Relaxed structures: Li2Ag2Sn2Sb3As

In Li2Ag2Sn2Sb3As, every Ag atom was replaced by In, Au or Hg. Each began in the structure of Li2Ag2Sn2Sb3As, and the atoms and the lattice relaxed within its symmetry.

Li2In2Sn2Sb3As (Fmm2), held on the lattice of Li2Ag2Sn2Sb3As, relaxed in PBE (VASP):
{"group": "Fmm2", "cell": {"a": 9.257, "b": 9.419, "c": 12.482}, "sites": [["As", "4a", 0, 0, 0.0682], ["In", "8d", 0.1765, 0, 0.2453], ["Li", "8d", 0.2361, 0, 0.5049], ["Sb", "4a", 0, 0, 0.6826], ["Sb", "8b", 0.25, 0.25, 0.3653], ["Sn", "8c", 0, 0.2185, 0.5091]]}
